Relaxed structures from a DFT study of Mo (Im-3m); in shear on (112) along [-1-11]

They can include metastable forms, forms that only their symmetry keeps from distorting, and reference structures, such as a clean host or a free molecule. Many lattices were held, and may come from another functional.

The crystal (Mo), relaxed in r2SCAN with its shear strain held at 1.4% and its other strains free:
{"group": "C2/m", "cell": {"a": 3.169, "b": 4.464, "c": 2.714, "beta": 125.39}, "sites": [["Mo", "2a", 0, 0, 0]]}

The crystal (Mo), relaxed in r2SCAN with its shear strain held at 3.5% and its other strains free:
{"group": "C2/m", "cell": {"a": 3.197, "b": 4.476, "c": 2.693, "beta": 125.65}, "sites": [["Mo", "2a", 0, 0, 0]]}

The crystal (Mo), relaxed in r2SCAN with its shear strain held at 7% and its other strains free:
{"group": "C2/m", "cell": {"a": 3.247, "b": 4.499, "c": 2.664, "beta": 126.32}, "sites": [["Mo", "2a", 0, 0, 0]]}

The crystal (Mo), relaxed in r2SCAN with its shear strain held at 10.5% and its other strains free:
{"group": "C2/m", "cell": {"a": 3.301, "b": 4.523, "c": 2.644, "beta": 127.21}, "sites": [["Mo", "2a", 0, 0, 0]]}

The crystal (Mo), relaxed in r2SCAN with its shear strain held at 14% and its other strains free:
{"group": "C2/m", "cell": {"a": 3.357, "b": 4.55, "c": 2.629, "beta": 128.27}, "sites": [["Mo", "2a", 0, 0, 0]]}

The crystal (Mo), relaxed in r2SCAN with its shear strain held at 21% and its other strains free:
{"group": "C2/m", "cell": {"a": 3.475, "b": 4.605, "c": 2.618, "beta": 130.73}, "sites": [["Mo", "2a", 0, 0, 0]]}

The crystal (Mo), relaxed in r2SCAN with its shear strain held at 19.25% and its other strains free:
{"group": "C2/m", "cell": {"a": 3.445, "b": 4.591, "c": 2.619, "beta": 130.1}, "sites": [["Mo", "2a", 0, 0, 0]]}

The crystal (Mo), relaxed in r2SCAN with its shear strain held at 17.5% and its other strains free:
{"group": "C2/m", "cell": {"a": 3.415, "b": 4.577, "c": 2.621, "beta": 129.46}, "sites": [["Mo", "2a", 0, 0, 0]]}

The crystal (Mo), relaxed in PBEsol with its shear strain held at 1.4% and its other strains free:
{"group": "C2/m", "cell": {"a": 3.148, "b": 4.433, "c": 2.696, "beta": 125.39}, "sites": [["Mo", "2a", 0, 0, 0]]}

The crystal (Mo), relaxed in PBEsol with its shear strain held at 3.5% and its other strains free:
{"group": "C2/m", "cell": {"a": 3.177, "b": 4.444, "c": 2.676, "beta": 125.66}, "sites": [["Mo", "2a", 0, 0, 0]]}

The crystal (Mo), relaxed in PBEsol with its shear strain held at 7% and its other strains free:
{"group": "C2/m", "cell": {"a": 3.227, "b": 4.465, "c": 2.648, "beta": 126.32}, "sites": [["Mo", "2a", 0, 0, 0]]}

The crystal (Mo), relaxed in PBEsol with its shear strain held at 10.5% and its other strains free:
{"group": "C2/m", "cell": {"a": 3.281, "b": 4.485, "c": 2.627, "beta": 127.17}, "sites": [["Mo", "2a", 0, 0, 0]]}

The crystal (Mo), relaxed in PBEsol with its shear strain held at 14% and its other strains free:
{"group": "C2/m", "cell": {"a": 3.338, "b": 4.509, "c": 2.614, "beta": 128.22}, "sites": [["Mo", "2a", 0, 0, 0]]}

The crystal (Mo), relaxed in PBEsol with its shear strain held at 21% and its other strains free:
{"group": "C2/m", "cell": {"a": 3.458, "b": 4.553, "c": 2.603, "beta": 130.63}, "sites": [["Mo", "2a", 0, 0, 0]]}

The crystal (Mo), relaxed in PBEsol with its shear strain held at 19.25% and its other strains free:
{"group": "C2/m", "cell": {"a": 3.428, "b": 4.542, "c": 2.605, "beta": 130.02}, "sites": [["Mo", "2a", 0, 0, 0]]}

The crystal (Mo), relaxed in PBEsol with its shear strain held at 17.5% and its other strains free:
{"group": "C2/m", "cell": {"a": 3.397, "b": 4.531, "c": 2.606, "beta": 129.4}, "sites": [["Mo", "2a", 0, 0, 0]]}

The crystal (Mo), relaxed in RPBE with its shear strain held at 1.4% and its other strains free:
{"group": "C2/m", "cell": {"a": 3.194, "b": 4.498, "c": 2.735, "beta": 125.39}, "sites": [["Mo", "2a", 0, 0, 0]]}

The crystal (Mo), relaxed in RPBE with its shear strain held at 3.5% and its other strains free:
{"group": "C2/m", "cell": {"a": 3.223, "b": 4.508, "c": 2.715, "beta": 125.66}, "sites": [["Mo", "2a", 0, 0, 0]]}

The crystal (Mo), relaxed in RPBE with its shear strain held at 7% and its other strains free:
{"group": "C2/m", "cell": {"a": 3.274, "b": 4.529, "c": 2.687, "beta": 126.32}, "sites": [["Mo", "2a", 0, 0, 0]]}

The crystal (Mo), relaxed in RPBE with its shear strain held at 10.5% and its other strains free:
{"group": "C2/m", "cell": {"a": 3.329, "b": 4.551, "c": 2.666, "beta": 127.19}, "sites": [["Mo", "2a", 0, 0, 0]]}

The crystal (Mo), relaxed in RPBE with its shear strain held at 14% and its other strains free:
{"group": "C2/m", "cell": {"a": 3.386, "b": 4.575, "c": 2.652, "beta": 128.24}, "sites": [["Mo", "2a", 0, 0, 0]]}

The crystal (Mo), relaxed in RPBE with its shear strain held at 21% and its other strains free:
{"group": "C2/m", "cell": {"a": 3.508, "b": 4.622, "c": 2.642, "beta": 130.65}, "sites": [["Mo", "2a", 0, 0, 0]]}

The crystal (Mo), relaxed in RPBE with its shear strain held at 19.25% and its other strains free:
{"group": "C2/m", "cell": {"a": 3.477, "b": 4.61, "c": 2.643, "beta": 130.04}, "sites": [["Mo", "2a", 0, 0, 0]]}

The crystal (Mo), relaxed in RPBE with its shear strain held at 17.5% and its other strains free:
{"group": "C2/m", "cell": {"a": 3.447, "b": 4.598, "c": 2.645, "beta": 129.41}, "sites": [["Mo", "2a", 0, 0, 0]]}
